Relaxed structures from a DFT study of EtSH adsorbed on Si(100)-(2×1), with one F on each dimer atom

They can include metastable forms and reference structures, such as a clean host or a free molecule. Learned potentials proposed many of the starting structures, and made any amorphous part.

A slab (C2F8H22SSi56), relaxed in r2SCAN+rVV10 with the first 32 atoms held:
89
Lattice="10.8715 0 0 0 10.8715 0 0 0 31" pbc="T T F"
H 0.805 0.805 5.004
H 6.24 0.804 5
H 1.912 1.912 5.004
H 7.35 1.914 5
H 3.523 3.523 5.004
H 8.957 3.522 5
H 4.63 4.63 5.004
H 10.068 4.632 5
H 0.804 6.24 5
H 6.241 6.241 5.004
H 7.348 7.348 5.004
H 1.914 7.35 5
H 3.522 8.957 5
H 8.959 8.959 5.004
H 4.632 10.068 5
H 10.066 10.066 5.004
Si 0 0 5.927
Si 5.436 0 5.927
Si 2.718 2.718 5.927
Si 8.154 2.718 5.927
Si 0 5.436 5.927
Si 5.436 5.436 5.927
Si 2.718 8.154 5.927
Si 8.154 8.154 5.927
Si 4.077 1.359 7.286
Si 9.513 1.359 7.286
Si 1.359 4.077 7.286
Si 6.795 4.077 7.286
Si 4.077 6.795 7.286
Si 9.513 6.795 7.286
Si 1.359 9.513 7.286
Si 6.795 9.513 7.286
Si 8.132 0.019 8.643
Si 5.453 2.698 8.642
Si 10.854 2.737 8.643
Si 8.178 5.416 8.643
Si 2.696 5.455 8.642
Si 0.02 8.132 8.643
Si 5.415 8.179 8.642
Si 2.738 10.853 8.644
Si 1.362 1.36 9.933
Si 4.073 4.074 9.928
Si 6.8 6.801 9.92
Si 9.51 9.509 9.928
Si 6.79 1.358 10.069
Si 9.52 4.078 10.072
Si 1.359 6.793 10.071
Si 4.076 9.517 10.074
Si 5.438 5.443 11.233
Si 10.87 10.867 11.249
Si 2.718 2.718 11.268
Si 8.153 8.153 11.261
Si 5.427 0.009 11.473
Si 8.152 2.719 11.451
Si 0.011 5.43 11.474
Si 2.718 8.152 11.461
Si 9.564 1.298 12.712
Si 6.728 4.139 12.697
Si 4.135 6.725 12.711
Si 9.458 6.846 12.732
Si 6.845 9.457 12.73
Si 1.299 9.569 12.723
Si 4.012 1.426 12.753
Si 1.426 4.012 12.752
Si 2.2 0.499 13.943
Si 0.476 2.214 13.941
Si 7.643 5.93 13.917
Si 5.934 7.641 13.918
Si 10.366 8.658 13.928
Si 8.654 10.37 13.925
Si 4.962 3.219 13.957
Si 3.232 4.937 13.958
F 5.621 2.75 15.345
F 2.607 0.042 15.428
F 10.843 2.623 15.406
F 2.765 5.532 15.377
F 8.006 5.534 15.43
F 5.541 8.009 15.432
F 10.754 8.276 15.437
F 8.271 10.761 15.433
H 4.887 5.057 16.718
S 2.84 2.76 16.809
H 3.842 1.899 17.052
C 4.792 4.607 17.707
H 5.537 3.816 17.792
H 2.646 4.865 17.812
C 3.39 4.081 17.945
H 5.024 5.378 18.445
H 3.283 3.69 18.957

A slab (C2F8H22SSi56), relaxed in r2SCAN+rVV10 with the first 32 atoms held:
89
Lattice="10.8715 0 0 0 10.8715 0 0 0 31" pbc="T T F"
H 0.805 0.805 5.004
H 6.24 0.804 5
H 1.912 1.912 5.004
H 7.35 1.914 5
H 3.523 3.523 5.004
H 8.957 3.522 5
H 4.63 4.63 5.004
H 10.068 4.632 5
H 0.804 6.24 5
H 6.241 6.241 5.004
H 7.348 7.348 5.004
H 1.914 7.35 5
H 3.522 8.957 5
H 8.959 8.959 5.004
H 4.632 10.068 5
H 10.066 10.066 5.004
Si 0 0 5.927
Si 5.436 0 5.927
Si 2.718 2.718 5.927
Si 8.154 2.718 5.927
Si 0 5.436 5.927
Si 5.436 5.436 5.927
Si 2.718 8.154 5.927
Si 8.154 8.154 5.927
Si 4.077 1.359 7.286
Si 9.513 1.359 7.286
Si 1.359 4.077 7.286
Si 6.795 4.077 7.286
Si 4.077 6.795 7.286
Si 9.513 6.795 7.286
Si 1.359 9.513 7.286
Si 6.795 9.513 7.286
Si 8.138 0.018 8.641
Si 5.453 2.702 8.64
Si 10.855 2.734 8.642
Si 8.17 5.419 8.641
Si 2.699 5.462 8.645
Si 0.026 8.135 8.644
Si 5.41 8.173 8.644
Si 2.736 10.846 8.644
Si 1.354 1.347 9.932
Si 4.08 4.085 9.93
Si 6.783 6.79 9.931
Si 9.522 9.517 9.93
Si 6.791 1.357 10.058
Si 9.518 4.083 10.058
Si 1.377 6.814 10.08
Si 4.058 9.495 10.078
Si 2.717 2.716 11.238
Si 8.153 8.153 11.236
Si 5.417 5.451 11.278
Si 0.016 10.852 11.279
Si 8.156 2.721 11.435
Si 0.012 5.448 11.442
Si 5.424 10.862 11.437
Si 2.718 8.154 11.527
Si 9.563 1.316 12.704
Si 4.017 1.406 12.701
Si 1.422 4.03 12.701
Si 6.75 4.128 12.705
Si 9.465 6.858 12.702
Si 6.842 9.454 12.695
Si 4.139 6.735 12.816
Si 1.302 9.575 12.819
Si 2.203 0.566 13.945
Si 0.482 2.251 13.906
Si 4.964 3.183 13.9
Si 3.242 4.864 13.94
Si 7.684 5.92 13.905
Si 6.001 7.642 13.937
Si 10.298 8.681 13.937
Si 8.617 10.402 13.898
F 0.087 2.654 15.408
F 5.353 2.784 15.406
F 8.082 5.529 15.411
S 2.767 8.184 15.405
F 8.214 10.788 15.403
F 2.616 0.361 15.486
F 2.835 5.052 15.486
F 5.792 8.066 15.476
F 10.491 8.278 15.485
H 1.787 7.31 15.683
H 3.991 9.348 17.019
C 3.175 8.633 17.125
H 4.444 6.933 17.534
H 2.317 9.163 17.537
H 2.764 6.713 18.033
C 3.577 7.436 17.962
H 3.831 7.763 18.972

A slab (C2F8H22SSi56), relaxed in r2SCAN+rVV10 with the first 32 atoms held:
89
Lattice="10.8715 0 0 0 10.8715 0 0 0 31" pbc="T T F"
H 0.805 0.805 5.004
H 6.24 0.804 5
H 1.912 1.912 5.004
H 7.35 1.914 5
H 3.523 3.523 5.004
H 8.957 3.522 5
H 4.63 4.63 5.004
H 10.068 4.632 5
H 0.804 6.24 5
H 6.241 6.241 5.004
H 7.348 7.348 5.004
H 1.914 7.35 5
H 3.522 8.957 5
H 8.959 8.959 5.004
H 4.632 10.068 5
H 10.066 10.066 5.004
Si 0 0 5.927
Si 5.436 0 5.927
Si 2.718 2.718 5.927
Si 8.154 2.718 5.927
Si 0 5.436 5.927
Si 5.436 5.436 5.927
Si 2.718 8.154 5.927
Si 8.154 8.154 5.927
Si 4.077 1.359 7.286
Si 9.513 1.359 7.286
Si 1.359 4.077 7.286
Si 6.795 4.077 7.286
Si 4.077 6.795 7.286
Si 9.513 6.795 7.286
Si 1.359 9.513 7.286
Si 6.795 9.513 7.286
Si 8.13 0.021 8.642
Si 5.449 2.699 8.644
Si 10.856 2.738 8.644
Si 8.18 5.416 8.641
Si 2.698 5.453 8.644
Si 0.021 8.127 8.641
Si 5.416 8.178 8.642
Si 2.738 10.857 8.644
Si 1.365 1.367 9.938
Si 4.069 4.072 9.939
Si 6.801 6.799 9.919
Si 9.51 9.506 9.918
Si 6.786 1.359 10.069
Si 9.52 4.078 10.07
Si 1.359 6.789 10.072
Si 4.077 9.519 10.07
Si 5.446 5.437 11.237
Si 0.001 10.86 11.235
Si 2.71 2.726 11.293
Si 8.152 8.156 11.255
Si 8.152 2.718 11.446
Si 5.425 0.01 11.475
Si 0.011 5.427 11.477
Si 2.72 8.154 11.453
Si 9.57 1.292 12.688
Si 6.74 4.136 12.709
Si 4.143 6.735 12.699
Si 9.458 6.851 12.721
Si 6.848 9.46 12.728
Si 1.302 9.569 12.714
Si 4.014 1.424 12.765
Si 1.414 4.024 12.79
Si 2.197 0.495 13.947
Si 0.467 2.197 13.946
Si 7.652 5.936 13.918
Si 5.937 7.645 13.918
Si 10.369 8.659 13.918
Si 8.662 10.374 13.915
Si 4.956 3.232 13.953
Si 3.248 4.955 13.951
F 10.728 2.528 15.396
F 5.483 2.84 15.413
F 2.908 5.531 15.412
F 8.044 5.545 15.424
F 5.54 8.022 15.426
F 10.758 8.273 15.427
F 8.291 10.773 15.424
F 2.583 10.868 15.426
H 0.775 4.377 16.729
S 2.639 2.844 16.814
H 1.857 1.763 16.961
C 1.458 4.053 17.512
H 2.078 4.905 17.79
H 0.076 2.657 18.409
C 0.705 3.498 18.705
H 0.056 4.27 19.124
H 1.39 3.161 19.483
